Relaxed structures from a DFT study of AlMe2Cl adsorbed on bare anatase TiO2(001)

They can include metastable forms and reference structures, such as a clean host or a free molecule. Learned potentials proposed many of the starting structures, and made any amorphous part.

A slab (AlC2ClH6O72Ti36), relaxed in r2SCAN+rVV10 with the first 54 atoms held:
118
Lattice="11.3252 0 0 0 11.3252 0 0 0 29" pbc="T T F"
O 3.769 2.027 5
O 7.544 2.027 5
O 11.319 2.027 5
O 3.769 5.802 5
O 7.544 5.802 5
O 11.319 5.802 5
O 3.769 9.577 5
O 7.544 9.577 5
O 11.319 9.577 5
Ti 3.769 3.681 5.552
Ti 7.544 3.681 5.552
Ti 11.319 3.681 5.552
Ti 3.769 7.456 5.552
Ti 7.544 7.456 5.552
Ti 11.319 7.456 5.552
Ti 3.769 11.231 5.552
Ti 7.544 11.231 5.552
Ti 11.319 11.231 5.552
O 1.882 0.134 5.915
O 5.657 0.134 5.915
O 9.432 0.134 5.915
O 1.882 3.909 5.915
O 5.657 3.909 5.915
O 9.432 3.909 5.915
O 1.882 7.684 5.915
O 5.657 7.684 5.915
O 9.432 7.684 5.915
O 3.769 3.637 7.476
O 7.544 3.637 7.476
O 11.319 3.637 7.476
O 3.769 7.412 7.476
O 7.544 7.412 7.476
O 11.319 7.412 7.476
O 3.769 11.187 7.476
O 7.544 11.187 7.476
O 11.319 11.187 7.476
Ti 1.881 3.761 7.87
Ti 5.657 3.761 7.87
Ti 9.432 3.761 7.87
Ti 1.881 7.536 7.87
Ti 5.657 7.536 7.87
Ti 9.432 7.536 7.87
Ti 1.881 11.311 7.87
Ti 5.657 11.311 7.87
Ti 9.432 11.311 7.87
O 1.881 1.839 8.29
O 5.657 1.839 8.29
O 9.432 1.839 8.29
O 1.881 5.614 8.29
O 5.657 5.614 8.29
O 9.432 5.614 8.29
O 1.881 9.389 8.29
O 5.657 9.389 8.29
O 9.432 9.389 8.29
O 1.881 11.297 9.802
O 1.882 3.728 9.869
O 5.643 3.734 9.864
O 9.447 3.734 9.864
O 1.883 7.507 9.882
O 5.607 7.49 9.871
O 9.482 7.489 9.871
O 5.711 11.273 9.853
O 9.379 11.272 9.853
Ti 1.882 1.858 10.248
Ti 1.882 9.44 10.242
Ti 5.671 1.866 10.257
Ti 9.419 1.866 10.257
Ti 5.597 5.643 10.312
Ti 9.493 5.643 10.312
Ti 1.883 5.652 10.294
Ti 5.652 9.413 10.274
Ti 9.436 9.413 10.274
O 3.776 1.72 10.633
O 11.313 1.72 10.634
O 7.545 1.778 10.649
O 3.775 9.437 10.624
O 11.314 9.434 10.625
O 0.027 5.513 10.738
O 3.738 5.512 10.738
O 7.545 5.549 10.718
O 7.545 9.256 10.673
O 1.881 9.895 12.1
O 1.882 1.835 12.197
O 5.663 1.929 12.205
O 9.426 1.929 12.206
O 5.64 9.493 12.238
O 9.449 9.493 12.238
O 5.612 5.68 12.314
O 9.478 5.682 12.315
O 1.883 5.768 12.364
Ti 3.776 1.722 12.547
Ti 11.313 1.722 12.547
Ti 7.545 1.731 12.582
Ti 7.545 5.497 12.602
Ti 7.544 9.277 12.583
Ti 0.034 9.576 12.559
Ti 3.73 9.577 12.558
Ti 3.785 5.297 12.767
Ti 11.305 5.3 12.767
O 0.37 7.881 12.998
O 3.393 7.882 12.995
O 7.545 0.066 13.105
O 0.015 3.596 13.127
O 3.749 3.594 13.13
O 7.545 3.826 13.135
O 7.545 7.611 13.124
O 3.831 0.088 13.234
O 11.258 0.088 13.233
Al 1.883 7.203 13.786
H 4.516 5.913 14.811
H 10.581 5.907 14.819
C 0.363 5.878 14.853
C 3.409 5.881 14.851
H 0.666 4.957 15.348
Cl 1.882 8.935 15.291
H 3.11 4.962 15.351
H 0.575 6.714 15.53
H 3.197 6.721 15.523

A slab (AlC2ClH6O72Ti36), relaxed in r2SCAN+rVV10 with the first 54 atoms held:
118
Lattice="11.3252 0 0 0 11.3252 0 0 0 29" pbc="T T F"
O 3.769 2.027 5
O 7.544 2.027 5
O 11.319 2.027 5
O 3.769 5.802 5
O 7.544 5.802 5
O 11.319 5.802 5
O 3.769 9.577 5
O 7.544 9.577 5
O 11.319 9.577 5
Ti 3.769 3.681 5.552
Ti 7.544 3.681 5.552
Ti 11.319 3.681 5.552
Ti 3.769 7.456 5.552
Ti 7.544 7.456 5.552
Ti 11.319 7.456 5.552
Ti 3.769 11.231 5.552
Ti 7.544 11.231 5.552
Ti 11.319 11.231 5.552
O 1.882 0.134 5.915
O 5.657 0.134 5.915
O 9.432 0.134 5.915
O 1.882 3.909 5.915
O 5.657 3.909 5.915
O 9.432 3.909 5.915
O 1.882 7.684 5.915
O 5.657 7.684 5.915
O 9.432 7.684 5.915
O 3.769 3.637 7.476
O 7.544 3.637 7.476
O 11.319 3.637 7.476
O 3.769 7.412 7.476
O 7.544 7.412 7.476
O 11.319 7.412 7.476
O 3.769 11.187 7.476
O 7.544 11.187 7.476
O 11.319 11.187 7.476
Ti 1.881 3.761 7.87
Ti 5.657 3.761 7.87
Ti 9.432 3.761 7.87
Ti 1.881 7.536 7.87
Ti 5.657 7.536 7.87
Ti 9.432 7.536 7.87
Ti 1.881 11.311 7.87
Ti 5.657 11.311 7.87
Ti 9.432 11.311 7.87
O 1.881 1.839 8.29
O 5.657 1.839 8.29
O 9.432 1.839 8.29
O 1.881 5.614 8.29
O 5.657 5.614 8.29
O 9.432 5.614 8.29
O 1.881 9.389 8.29
O 5.657 9.389 8.29
O 9.432 9.389 8.29
O 1.887 7.522 9.804
O 1.916 3.729 9.886
O 5.609 3.717 9.876
O 9.453 3.723 9.873
O 5.676 7.5 9.858
O 9.458 7.489 9.865
O 1.857 11.278 9.859
O 5.651 11.289 9.856
O 9.415 11.279 9.858
Ti 1.878 9.403 10.229
Ti 5.691 9.411 10.241
Ti 9.422 9.404 10.248
Ti 1.816 1.87 10.286
Ti 5.592 1.868 10.301
Ti 9.455 1.861 10.299
Ti 1.925 5.65 10.273
Ti 5.649 5.63 10.299
Ti 9.511 5.619 10.313
O 3.781 9.335 10.615
O 7.555 9.302 10.641
O 11.319 9.323 10.637
O 3.719 1.71 10.743
O 7.486 1.79 10.725
O 11.303 1.787 10.661
O 7.581 5.508 10.697
O 0.044 5.565 10.728
O 3.797 5.607 10.689
O 1.939 6.241 12.103
O 1.893 9.432 12.181
O 9.437 9.518 12.2
O 5.672 9.563 12.179
O 9.442 1.829 12.251
O 1.814 1.871 12.301
O 5.541 1.971 12.337
O 9.5 5.745 12.293
O 5.678 5.822 12.253
Ti 3.787 9.466 12.51
Ti 7.515 1.762 12.613
Ti 7.584 5.53 12.584
Ti 7.554 9.338 12.586
Ti 11.321 9.366 12.552
Ti 3.71 1.544 12.687
Ti 0.1 6.025 12.698
Ti 3.805 6.191 12.664
Ti 11.284 1.418 12.751
O 7.507 0.09 13.149
O 7.558 3.845 13.091
O 7.558 7.691 13.127
O 3.748 11.214 13.2
O 11.292 7.742 13.345
O 3.879 7.891 13.345
O 0.039 11.063 13.289
O 0.648 4.856 13.9
O 3.477 5.148 14.005
C 10.871 2.238 14.614
H 10.444 3.236 14.579
Cl 3.204 2.409 14.881
Al 2.091 4.518 14.878
H 10.136 1.525 15.004
H 0.421 2.204 15.27
C 1.845 4.835 16.768
H 1.506 5.859 16.946
H 1.087 4.171 17.191
H 2.767 4.686 17.334
